Relaxed structures: P63mc ZnO(0001)A on Pnma Ca3AsN(110)

8 cells of ZnO(0001)A on 1 of Ca3AsN(110), with [11-20] along [001]; the film is strained by +3.8% and +3.6% in the plane and −4.1% along its normal. The learned potential PET-MAD placed the film on the substrate, for up to three pairs of terminations. DFT then relaxed up to 6 Å on each side of the interface, with the rest of the substrate held and the rest of the film rigid, and the same atoms of each slab alone.

The strained slab of P63mc ZnO(0001)A alone (72 O and 72 Zn atoms), relaxed in r2SCAN+rVV10:
144
Lattice="6.6993 0 0 0 11.616 0 0 0 34.56" pbc="T T F"
O 3.463 2.119 6.562
O 3.467 7.927 6.563
Zn 1.975 1.264 7.518
Zn 4.954 1.266 7.518
Zn 1.978 7.073 7.519
Zn 4.956 7.073 7.518
Zn 3.465 3.801 7.565
Zn 3.467 9.609 7.565
O 0.115 0.398 7.927
O 0.116 6.206 7.927
Zn 0.116 4.267 7.976
Zn 0.117 10.075 7.976
O 3.466 5.706 8.084
O 3.467 11.514 8.084
O 1.653 3.175 8.21
O 5.278 3.176 8.211
O 1.654 8.983 8.21
O 5.279 8.984 8.21
Zn 3.466 0.149 10.038
Zn 0.117 0.338 10.027
Zn 3.466 5.957 10.038
Zn 0.117 6.146 10.027
Zn 1.788 3.132 10.161
Zn 5.144 3.132 10.161
Zn 1.789 8.94 10.161
Zn 5.144 8.94 10.161
O 1.814 1.181 10.596
O 5.119 1.181 10.595
O 0.116 4.186 10.6
O 1.814 6.989 10.595
O 5.118 6.989 10.596
O 0.117 9.994 10.6
O 3.466 4.063 10.651
O 3.466 9.871 10.651
Zn 1.792 1.201 12.599
Zn 5.142 1.201 12.599
Zn 0.117 4.105 12.599
Zn 3.467 4.105 12.599
Zn 1.792 7.009 12.599
Zn 5.142 7.009 12.599
Zn 0.117 9.913 12.599
Zn 3.467 9.913 12.599
O 0.117 0.23 13.098
O 3.466 0.23 13.098
O 1.791 3.134 13.098
O 5.141 3.134 13.098
O 0.117 6.038 13.098
O 3.466 6.038 13.098
O 1.791 8.942 13.098
O 5.141 8.942 13.098
Zn 0.117 0.232 15.093
Zn 3.467 0.232 15.093
Zn 1.792 3.136 15.093
Zn 5.142 3.136 15.093
Zn 0.117 6.04 15.093
Zn 3.467 6.04 15.093
Zn 1.792 8.944 15.093
Zn 5.142 8.944 15.093
O 1.792 1.202 15.593
O 5.142 1.202 15.593
O 0.117 4.106 15.593
O 3.467 4.106 15.593
O 1.792 7.01 15.593
O 5.142 7.01 15.593
O 0.117 9.914 15.593
O 3.467 9.914 15.593
Zn 1.792 1.201 17.587
Zn 5.142 1.201 17.587
Zn 0.117 4.105 17.587
Zn 3.467 4.105 17.587
Zn 1.792 7.009 17.587
Zn 5.142 7.009 17.587
Zn 0.117 9.913 17.587
Zn 3.467 9.913 17.587
O 0.117 0.23 18.086
O 3.466 0.23 18.086
O 1.791 3.134 18.086
O 5.141 3.134 18.086
O 0.117 6.038 18.086
O 3.466 6.038 18.086
O 1.791 8.942 18.086
O 5.141 8.942 18.086
Zn 0.117 0.232 20.082
Zn 3.467 0.232 20.082
Zn 1.792 3.136 20.082
Zn 5.142 3.136 20.082
Zn 0.117 6.04 20.082
Zn 3.467 6.04 20.082
Zn 1.792 8.944 20.082
Zn 5.142 8.944 20.082
O 1.792 1.202 20.581
O 5.142 1.202 20.581
O 0.117 4.106 20.581
O 3.467 4.106 20.581
O 1.792 7.01 20.581
O 5.142 7.01 20.581
O 0.117 9.914 20.581
O 3.467 9.914 20.581
Zn 1.792 1.201 22.575
Zn 5.142 1.201 22.575
Zn 0.117 4.105 22.575
Zn 3.467 4.105 22.575
Zn 1.792 7.009 22.575
Zn 5.142 7.009 22.575
Zn 0.117 9.913 22.575
Zn 3.467 9.913 22.575
O 0.117 0.23 23.074
O 3.466 0.23 23.074
O 1.791 3.134 23.074
O 5.141 3.134 23.074
O 0.117 6.038 23.074
O 3.466 6.038 23.074
O 1.791 8.942 23.074
O 5.141 8.942 23.074
Zn 0.118 0.202 25.055
Zn 3.467 0.231 25.054
Zn 5.116 3.149 25.054
Zn 1.818 3.151 25.055
Zn 0.117 6.04 25.054
Zn 3.468 6.01 25.055
Zn 1.767 8.957 25.054
Zn 5.167 8.959 25.055
O 1.808 1.19 25.59
O 5.128 1.19 25.591
O 0.117 4.121 25.589
O 3.468 4.103 25.551
O 1.778 6.998 25.591
O 5.158 6.998 25.59
O 0.119 9.911 25.551
O 3.467 9.929 25.589
Zn 1.51 1.365 27.527
Zn 5.429 1.361 27.526
Zn 0.115 3.773 27.525
Zn 2.079 7.169 27.526
Zn 4.859 7.173 27.527
Zn 3.464 9.581 27.525
Zn 3.468 4.104 27.603
Zn 0.119 9.912 27.603
O 0.121 0.196 28.005
O 5.11 3.147 28.006
O 1.822 3.152 28.006
O 3.471 6.004 28.005
O 1.761 8.955 28.006
O 5.172 8.96 28.006
